Relaxed structures from a DFT study of F on O's site in amorphous In-Ga-Zn oxide (In:Ga:Zn = 4:2:3)

They can include metastable forms and reference structures, such as a clean host or a free molecule. Learned potentials proposed many of the starting structures, and made any amorphous part.

A periodic cell (FGa16In32O95Zn24, charge +1), relaxed in r2SCAN:
168
Lattice="12.9054 0 0 0 12.9054 0 0 0 12.9054" pbc="T T T"
Zn 9.16 3.66 0.045
O 11.205 9.018 0.022
O 11.998 12.1 0.072
O 2.198 12.232 0.062
O 9.392 1.654 0.154
O 8.645 10.537 0.345
O 0.218 6.536 0.418
O 2.551 4.28 0.622
In 9.065 8.382 0.711
In 0.294 8.682 0.815
In 6.388 10.463 0.76
O 6.616 1.044 0.881
In 11.253 1.07 0.906
O 5.16 6.245 0.939
O 10.006 6.523 1.055
O 6.997 8.427 1.102
O 0.474 1.312 1.153
Zn 6.253 2.949 1.155
O 2.356 8.893 1.309
In 10.742 10.742 1.285
O 3.435 1.801 1.371
Ga 3.178 12.877 1.444
Zn 1.601 2.877 1.519
O 7.953 3.889 1.53
O 4.638 11.767 1.483
Zn 8.289 0.464 1.57
Zn 3.909 5.018 1.903
O 9.994 12.527 2.024
O 12.656 10.243 2.144
Zn 0.825 6.028 2.549
In 6.323 7.023 2.468
O 5.23 3.755 2.63
O 9.726 9.213 2.589
O 7.055 11.293 2.637
O 12.015 5.275 2.674
O 2.705 6.137 2.921
O 11.47 1.748 3.059
Ga 8.449 3.275 3.131
In 10.172 6.222 3.146
Zn 2.492 8.264 3.072
Zn 4.221 2.106 3.202
Ga 5.445 12 3.156
O 2.444 12.858 3.185
In 0.585 0.951 3.409
O 8.528 1.417 3.394
O 1.128 3.087 3.394
O 8.133 6.507 3.397
O 0.537 7.817 3.447
In 8.181 9.899 3.763
O 5.496 0.759 3.895
In 11.928 3.622 3.891
Ga 12.883 10.471 3.908
In 10.228 0.213 4.028
O 9.834 4.165 3.983
O 6.382 8.659 3.952
O 4.336 10.963 4.194
O 12.261 12.217 4.181
O 5.462 6.016 4.354
O 7.272 3.399 4.621
Zn 7.068 1.381 4.731
Ga 5.495 4.144 4.666
O 3.896 3.143 4.819
Zn 3.498 6.319 4.754
Ga 2.903 11.984 4.777
O 3.247 8.276 4.853
O 9.081 11.495 4.929
Ga 12.494 7.748 5.007
O 11.829 9.481 5.048
O 11.027 6.64 5.112
O 1.459 10.776 5.106
In 7.285 7.11 5.209
In 5.022 9.353 5.383
O 1.175 1.159 5.472
In 1.912 3.404 5.47
Zn 8.869 4.06 5.733
O 8.562 8.78 5.743
O 12.76 3.857 5.769
O 10.81 0.724 5.969
O 2.516 5.401 6.095
In 10.18 10.11 6.228
In 12.644 12.623 6.296
O 6.38 10.819 6.393
O 3.487 12.634 6.378
O 8.326 5.755 6.453
In 2.132 9.278 6.513
Zn 7.86 12.073 6.483
O 7.913 1.164 6.646
O 5.808 4.148 6.619
O 0.655 7.752 6.587
O 10.01 3.24 7.026
In 10.035 6.77 6.977
O 6.219 7.69 6.961
O 3.985 9.78 7.135
Zn 2.359 1.027 7.192
Ga 9.757 1.45 7.246
Zn 4.754 11.558 7.346
Ga 1.64 6.303 7.42
O 11.594 11.145 7.438
Zn 6.936 2.674 7.525
O 2.525 2.979 7.599
In 11.938 3.853 7.642
O 10.581 8.543 7.658
In 7.335 9.374 7.666
Zn 4.299 3.692 7.805
O 8.793 10.916 7.792
In 6.632 5.742 7.922
O 0.721 0.129 8.051
O 0.472 5.262 8.349
O 1.362 9.95 8.448
In 12.287 9.32 8.45
O 10.791 5.529 8.553
O 2.73 7.145 8.654
O 5.466 2.243 8.775
O 7.763 4.01 8.799
O 10.362 0.814 8.865
Zn 10.264 11.576 8.964
O 8.065 6.877 9.095
O 5.305 12.03 9.109
O 2.906 0.821 9.241
O 5.151 4.948 9.169
O 12.63 2.712 9.31
In 1.97 11.81 9.376
Zn 12.314 0.739 9.463
Ga 4.71 0.765 9.573
In 1.81 2.794 9.623
Ga 12.287 6.046 9.724
O 12.897 7.761 9.808
O 6.838 9.525 9.782
Zn 3.776 5.997 9.917
In 9.181 5.257 9.969
In 1.992 8.559 10.112
O 11.217 10.043 10.113
F 10.194 3.34 10.331
In 6.48 3.401 10.392
Ga 7.287 7.827 10.486
O 3.193 10.411 10.455
Zn 5.185 10.612 10.506
O 2.908 4.245 10.69
O 9.541 12.055 10.701
O 0.435 12.386 10.662
In 9.549 1.17 10.948
O 7.482 1.56 10.858
O 0.075 4.817 11.014
O 10.82 6.394 11.102
Zn 10.808 8.385 11.055
Ga 11.972 3.272 11.245
O 5.93 6.902 11.217
In 8.298 10.594 11.189
O 4.737 1.114 11.401
O 2.98 7.1 11.447
O 8.758 8.463 11.425
Zn 12.321 10.851 11.497
O 11.717 1.492 11.57
O 1.62 1.994 11.64
O 8.008 4.659 11.619
O 6.498 11.639 11.809
O 0.983 9.555 11.853
Ga 6.404 0.587 12.034
In 1.73 5.533 12.09
In 3.559 2.736 12.239
Ga 0.743 0.399 12.319
O 5.502 3.652 12.305
Zn 6.38 5.451 12.462
Zn 4.632 7.667 12.515
O 4.828 9.577 12.458
In 2.849 10.275 12.675
O 11.108 4.028 12.794
Ga 11.377 5.86 12.902

A periodic cell (FGa16In32O95Zn24, charge +1), relaxed in HSE06:
168
Lattice="12.9054 0 0 0 12.9054 0 0 0 12.9054" pbc="T T T"
Zn 9.166 3.655 0.041
O 11.2 9.04 0.019
O 9.433 1.65 0.149
O 11.988 12.102 0.069
O 2.2 12.215 0.079
O 8.631 10.55 0.346
O 0.21 6.544 0.413
O 2.547 4.279 0.611
In 9.059 8.404 0.721
In 0.28 8.693 0.809
In 6.377 10.46 0.772
O 6.638 1.055 0.87
In 11.276 1.056 0.908
O 5.181 6.257 0.96
O 0.476 1.306 1.149
O 10.025 6.559 1.071
O 7.003 8.436 1.121
Zn 6.259 2.959 1.152
O 2.327 8.91 1.304
In 10.734 10.75 1.286
O 3.436 1.798 1.371
Zn 1.617 2.865 1.53
O 7.973 3.87 1.54
O 4.65 11.795 1.492
Ga 3.177 12.877 1.452
Zn 8.321 0.505 1.558
Zn 3.913 5.028 1.898
O 10.012 12.536 2.029
O 12.633 10.239 2.147
Zn 0.81 6.038 2.534
In 6.345 7.027 2.48
O 5.231 3.753 2.631
O 9.711 9.251 2.577
O 12.012 5.253 2.69
O 7.036 11.26 2.651
O 2.698 6.134 2.916
O 11.489 1.742 3.067
Ga 8.459 3.273 3.145
In 10.176 6.195 3.147
Zn 2.474 8.25 3.061
Zn 4.235 2.11 3.212
Ga 5.452 12.014 3.158
O 2.437 12.865 3.191
In 0.588 0.953 3.429
O 8.546 1.419 3.401
O 1.136 3.07 3.406
O 8.148 6.517 3.411
O 0.522 7.812 3.435
In 8.181 9.899 3.768
O 5.511 0.763 3.904
In 11.941 3.61 3.899
Ga 12.874 10.477 3.906
In 10.237 0.209 4.028
O 9.845 4.155 3.989
O 6.388 8.647 3.966
O 4.34 10.978 4.187
O 12.27 12.223 4.201
O 5.476 6.012 4.36
O 7.281 3.403 4.625
Zn 7.085 1.391 4.734
Ga 5.503 4.149 4.673
Zn 3.497 6.32 4.747
O 3.896 3.161 4.822
O 3.259 8.277 4.834
Ga 2.894 11.971 4.77
O 9.09 11.494 4.926
Ga 12.491 7.755 4.997
O 11.823 9.481 5.035
O 11.029 6.644 5.106
O 1.474 10.742 5.066
In 7.297 7.115 5.221
In 5.014 9.368 5.348
O 1.155 1.159 5.487
In 1.919 3.407 5.482
Zn 8.884 4.072 5.739
O 8.553 8.798 5.725
O 12.765 3.835 5.774
O 10.793 0.726 5.967
O 2.512 5.399 6.093
In 10.179 10.095 6.218
In 12.615 12.647 6.313
O 6.373 10.815 6.393
O 3.461 12.611 6.374
O 8.347 5.768 6.462
In 2.135 9.278 6.492
Zn 7.873 12.055 6.48
O 5.824 4.139 6.627
O 0.679 7.754 6.552
O 7.917 1.157 6.657
O 10.027 3.237 7.029
In 10.064 6.755 6.974
O 6.258 7.668 6.985
O 3.987 9.757 7.102
Zn 2.342 1.013 7.192
Ga 9.756 1.454 7.253
Zn 4.741 11.543 7.339
Ga 1.635 6.31 7.408
O 11.582 11.141 7.418
Zn 6.928 2.659 7.542
O 2.535 2.968 7.607
In 11.946 3.857 7.643
O 10.616 8.528 7.623
In 7.313 9.378 7.659
Zn 4.313 3.689 7.816
O 8.79 10.883 7.78
In 6.647 5.731 7.932
O 0.704 0.114 8.06
O 0.442 5.293 8.322
In 12.283 9.341 8.449
O 1.359 9.949 8.431
O 10.781 5.526 8.559
O 2.714 7.136 8.659
O 5.468 2.235 8.8
O 7.761 4.002 8.808
O 10.364 0.807 8.866
Zn 10.241 11.566 8.954
O 8.06 6.854 9.128
O 5.272 12.024 9.11
O 2.895 0.8 9.24
O 5.16 4.953 9.172
O 12.651 2.728 9.301
In 1.953 11.798 9.377
Zn 12.318 0.757 9.484
Ga 4.696 0.758 9.58
In 1.821 2.768 9.627
Ga 12.279 6.061 9.716
O 12.894 7.772 9.783
O 6.837 9.524 9.777
Zn 3.76 5.981 9.908
In 9.177 5.253 9.972
In 1.981 8.549 10.102
O 11.219 10.056 10.101
F 10.195 3.341 10.323
In 6.496 3.387 10.399
Ga 7.287 7.835 10.489
O 3.171 10.395 10.452
Zn 5.171 10.609 10.508
O 2.894 4.231 10.686
O 9.496 12.052 10.679
O 0.447 12.386 10.675
O 7.498 1.558 10.877
In 9.559 1.153 10.951
O 0.07 4.833 11.004
O 10.816 6.413 11.095
Zn 10.784 8.408 11.057
Ga 11.96 3.29 11.237
O 5.936 6.923 11.234
In 8.273 10.601 11.206
O 4.743 1.123 11.4
O 2.962 7.088 11.447
O 8.744 8.486 11.437
O 11.721 1.508 11.549
Zn 12.326 10.851 11.498
O 1.649 1.976 11.637
O 8.008 4.65 11.613
O 0.976 9.542 11.846
O 6.481 11.635 11.821
Ga 6.401 0.585 12.036
In 1.72 5.525 12.086
In 3.563 2.741 12.24
Ga 0.766 0.396 12.323
O 5.503 3.654 12.294
Zn 6.372 5.457 12.448
Zn 4.624 7.668 12.516
O 4.806 9.584 12.482
In 2.827 10.264 12.666
O 11.103 4.056 12.776
Ga 11.367 5.884 12.889

A periodic cell (FGa16In32O95Zn24, charge -1), relaxed in r2SCAN:
168
Lattice="12.9054 0 0 0 12.9054 0 0 0 12.9054" pbc="T T T"
Ga 11.406 5.858 0.006
O 11.891 12.072 0.044
O 2.129 12.234 0.033
O 9.409 1.643 0.112
Zn 9.223 3.662 0.065
O 11.219 8.983 0.059
O 8.668 10.541 0.289
O 0.242 6.546 0.451
O 2.539 4.297 0.606
In 9.098 8.362 0.7
In 6.421 10.447 0.657
O 6.651 1.037 0.818
In 0.32 8.699 0.843
In 11.232 1.05 0.926
O 5.157 6.269 0.888
Zn 6.318 2.95 1.139
O 10.021 6.502 1.069
O 7.027 8.421 1.06
O 0.448 1.289 1.159
O 3.365 1.789 1.306
O 2.388 8.911 1.313
In 10.732 10.747 1.288
O 4.515 11.669 1.358
Ga 3.107 12.874 1.417
Zn 1.551 2.886 1.457
Zn 8.239 0.381 1.623
O 8.044 3.798 1.587
Zn 3.887 5.065 1.866
O 12.67 10.28 2.139
O 9.978 12.525 2.071
In 6.316 7.045 2.428
O 5.193 3.784 2.509
Zn 0.78 5.995 2.525
O 7.023 11.298 2.542
O 11.969 5.204 2.649
O 9.698 9.249 2.568
O 2.67 6.13 2.916
Ga 5.359 11.932 3.013
O 11.426 1.754 3.083
Zn 4.149 2.176 3.084
Zn 2.491 8.245 3.068
O 2.368 12.785 3.146
Ga 8.445 3.149 3.205
In 10.127 6.098 3.159
O 1.112 3.082 3.342
In 0.567 0.966 3.409
O 8.114 6.475 3.355
O 0.525 7.802 3.378
O 8.424 1.295 3.47
O 5.33 0.739 3.558
In 8.141 9.903 3.729
In 11.908 3.608 3.943
O 6.42 8.652 3.938
Ga 12.892 10.51 3.903
In 10.187 0.23 4.097
O 9.77 4.065 4.142
O 5.432 6.05 4.22
O 4.363 10.904 4.154
O 12.242 12.237 4.197
O 7.093 3.288 4.504
Ga 5.442 4.18 4.6
Zn 6.781 1.26 4.683
O 3.859 3.169 4.723
Zn 3.499 6.322 4.742
Ga 2.94 11.943 4.724
O 3.249 8.27 4.853
O 9.118 11.396 4.909
O 11.039 6.643 5.049
Ga 12.512 7.736 4.964
O 11.861 9.473 5.014
O 1.466 10.787 5.087
In 7.269 7.04 5.178
In 1.917 3.446 5.434
In 5.029 9.289 5.431
O 1.099 1.266 5.476
O 12.846 4.104 5.706
Zn 8.506 3.891 5.834
O 8.663 8.571 5.831
O 10.811 0.762 6.022
O 2.604 5.402 6.126
In 10.22 10.041 6.216
O 3.532 12.732 6.242
O 6.475 10.539 6.344
In 12.639 12.659 6.295
O 6.603 0.432 6.401
O 8.347 5.688 6.413
Zn 7.874 11.947 6.437
O 5.745 4.342 6.495
O 0.712 7.738 6.514
In 2.135 9.309 6.52
O 8.622 2.326 6.87
In 10.027 6.774 6.902
O 6.152 7.626 6.886
Zn 2.392 1.046 7.129
O 3.938 9.995 7.071
Zn 5.01 11.772 7.091
Ga 10.325 1.924 7.375
Ga 1.661 6.314 7.392
O 11.606 11.159 7.422
Zn 6.937 1.938 7.569
O 2.591 2.982 7.564
In 12.005 3.839 7.631
O 10.716 8.498 7.618
Zn 4.377 3.716 7.68
In 7.431 9.192 7.674
O 8.833 10.835 7.749
In 6.658 5.708 7.896
O 0.805 0.098 8.011
O 0.496 5.279 8.341
O 10.793 5.581 8.54
In 12.279 9.392 8.517
O 1.365 9.953 8.473
O 2.735 7.175 8.641
O 5.516 2.258 8.764
O 10.545 0.862 8.92
O 7.85 4.239 8.927
Zn 10.245 11.704 8.851
O 8.071 7.067 8.973
O 5.289 12.058 9.009
O 5.155 4.926 9.143
O 2.937 0.849 9.227
In 2.049 11.814 9.347
O 12.79 2.731 9.448
Zn 12.45 0.768 9.452
Ga 4.735 0.773 9.555
In 1.939 2.809 9.615
Ga 12.294 6.076 9.691
O 12.902 7.792 9.833
O 6.844 9.548 9.769
Zn 3.794 6.002 9.868
In 9.216 5.384 10.019
In 2.004 8.578 10.12
O 11.193 10.094 10.164
In 6.54 3.468 10.339
F 10.266 3.371 10.372
Zn 5.215 10.645 10.394
Ga 7.284 7.853 10.464
O 3.228 10.426 10.458
O 9.411 12.128 10.535
O 0.496 12.396 10.646
O 2.952 4.287 10.703
O 7.538 1.615 10.792
In 9.626 1.207 10.927
O 0.076 4.907 11.033
O 10.833 6.431 11.12
Zn 10.852 8.411 11.08
In 8.346 10.587 11.13
Ga 12.068 3.282 11.247
O 5.949 6.88 11.162
O 4.784 1.126 11.374
O 2.996 7.118 11.421
O 8.77 8.451 11.412
Zn 12.383 10.876 11.501
O 11.832 1.503 11.665
O 1.699 2.035 11.665
O 8.092 4.752 11.719
O 6.523 11.656 11.742
O 1.017 9.568 11.872
Ga 6.477 0.612 11.961
In 1.748 5.564 12.077
In 3.625 2.765 12.247
Ga 0.738 0.484 12.275
O 5.568 3.659 12.273
O 4.864 9.555 12.402
Zn 6.424 5.468 12.463
Zn 4.648 7.662 12.456
In 2.909 10.309 12.695
O 11.178 4.026 12.806

A periodic cell (FGa16In32O95Zn24, charge -1), relaxed in HSE06:
168
Lattice="12.9054 0 0 0 12.9054 0 0 0 12.9054" pbc="T T T"
O 11.844 12.065 0.036
O 2.12 12.233 0.033
O 9.449 1.634 0.107
Zn 9.232 3.662 0.065
O 11.216 8.99 0.053
O 8.65 10.546 0.287
O 0.231 6.559 0.445
O 2.535 4.306 0.594
In 6.402 10.448 0.648
In 9.101 8.37 0.695
O 6.667 1.054 0.802
In 0.311 8.712 0.832
In 11.257 1.029 0.927
O 5.186 6.291 0.913
Zn 6.326 2.964 1.136
O 10.034 6.526 1.088
O 7.046 8.449 1.111
O 0.457 1.28 1.153
O 3.364 1.794 1.299
O 2.36 8.934 1.311
In 10.725 10.75 1.277
O 4.496 11.688 1.356
Ga 3.088 12.884 1.415
Zn 1.564 2.882 1.468
Zn 8.275 0.436 1.599
O 8.066 3.77 1.599
Zn 3.892 5.086 1.858
O 12.649 10.277 2.136
O 9.987 12.524 2.079
O 5.192 3.791 2.504
Zn 0.761 6.014 2.519
In 6.348 7.05 2.451
O 9.698 9.27 2.544
O 6.991 11.309 2.51
O 11.966 5.183 2.668
O 2.662 6.134 2.91
Ga 5.34 11.948 2.996
O 11.445 1.737 3.088
Zn 4.157 2.187 3.083
Zn 2.472 8.238 3.062
Ga 8.454 3.144 3.225
In 10.135 6.076 3.17
O 2.368 12.793 3.151
In 0.573 0.963 3.427
O 1.115 3.061 3.35
O 8.133 6.477 3.379
O 0.512 7.803 3.384
O 8.444 1.292 3.477
O 5.33 0.745 3.553
In 8.132 9.949 3.633
In 11.914 3.59 3.947
Ga 12.88 10.508 3.896
O 6.483 8.664 3.972
In 10.193 0.213 4.095
O 9.779 4.05 4.154
O 5.448 6.06 4.213
O 4.385 10.911 4.157
O 12.251 12.238 4.216
O 7.091 3.281 4.507
Ga 5.447 4.192 4.6
Zn 6.784 1.254 4.673
O 3.853 3.197 4.713
Zn 3.497 6.325 4.734
Ga 2.941 11.921 4.714
O 3.28 8.273 4.831
O 9.117 11.345 4.892
O 11.033 6.646 5.049
Ga 12.499 7.743 4.969
O 11.845 9.474 4.995
O 1.484 10.747 5.038
In 7.29 7.04 5.201
In 1.921 3.447 5.44
In 5.042 9.284 5.423
O 1.082 1.261 5.488
O 12.847 4.066 5.705
Zn 8.489 3.878 5.856
O 10.78 0.757 6.021
O 8.694 8.481 5.974
O 2.588 5.403 6.116
In 10.219 10.002 6.222
O 3.515 12.707 6.238
In 12.605 12.68 6.309
O 6.637 0.401 6.379
O 8.345 5.674 6.43
O 6.465 10.504 6.385
Zn 7.874 11.886 6.422
O 5.739 4.364 6.487
O 0.749 7.74 6.475
In 2.138 9.307 6.491
O 8.623 2.341 6.931
In 10.012 6.786 6.903
O 6.15 7.605 6.892
O 3.931 9.967 7.049
Zn 2.376 1.029 7.121
Zn 4.99 11.742 7.098
Ga 10.327 1.921 7.391
Ga 1.654 6.318 7.381
O 11.595 11.158 7.404
Zn 6.949 1.855 7.589
O 2.605 2.969 7.566
In 12.002 3.845 7.629
O 10.836 8.465 7.57
Zn 4.399 3.703 7.681
In 7.425 9.16 7.694
O 8.841 10.792 7.743
In 6.654 5.704 7.901
O 0.794 0.08 8.011
O 0.461 5.307 8.313
O 10.773 5.59 8.546
In 12.295 9.427 8.527
O 1.377 9.953 8.463
O 2.714 7.162 8.65
O 5.531 2.243 8.77
Zn 10.228 11.693 8.844
O 10.555 0.851 8.933
O 7.838 4.264 8.952
O 8.059 7.072 8.995
O 5.27 12.066 9.01
O 5.158 4.923 9.147
O 2.925 0.834 9.225
In 2.036 11.807 9.351
Zn 12.461 0.787 9.456
O 12.81 2.746 9.451
Ga 4.718 0.777 9.559
In 1.95 2.8 9.61
Ga 12.279 6.098 9.675
O 12.898 7.808 9.833
O 6.84 9.55 9.778
Zn 3.773 5.985 9.859
In 9.21 5.392 10.021
In 1.998 8.572 10.116
O 11.2 10.118 10.156
In 6.548 3.46 10.338
F 10.264 3.357 10.372
Zn 5.204 10.65 10.386
Ga 7.282 7.863 10.477
O 3.215 10.422 10.458
O 9.357 12.132 10.51
O 2.936 4.283 10.698
O 0.507 12.411 10.654
O 7.55 1.62 10.806
In 9.633 1.19 10.932
O 0.066 4.928 11.018
O 10.82 6.451 11.115
Zn 10.848 8.434 11.075
In 8.322 10.598 11.144
Ga 12.059 3.301 11.237
O 5.952 6.901 11.183
O 4.788 1.149 11.367
O 2.977 7.11 11.425
O 8.76 8.473 11.421
Zn 12.394 10.891 11.504
O 11.86 1.521 11.67
O 1.739 2.037 11.653
O 8.104 4.761 11.724
O 6.504 11.66 11.748
O 1.015 9.57 11.866
Ga 6.472 0.619 11.956
In 1.731 5.561 12.07
In 3.633 2.784 12.248
Ga 0.768 0.518 12.259
O 5.572 3.669 12.259
O 4.841 9.555 12.431
Zn 6.426 5.478 12.455
Zn 4.631 7.657 12.462
In 2.892 10.312 12.693
O 11.177 4.055 12.789
Ga 11.393 5.883 12.899
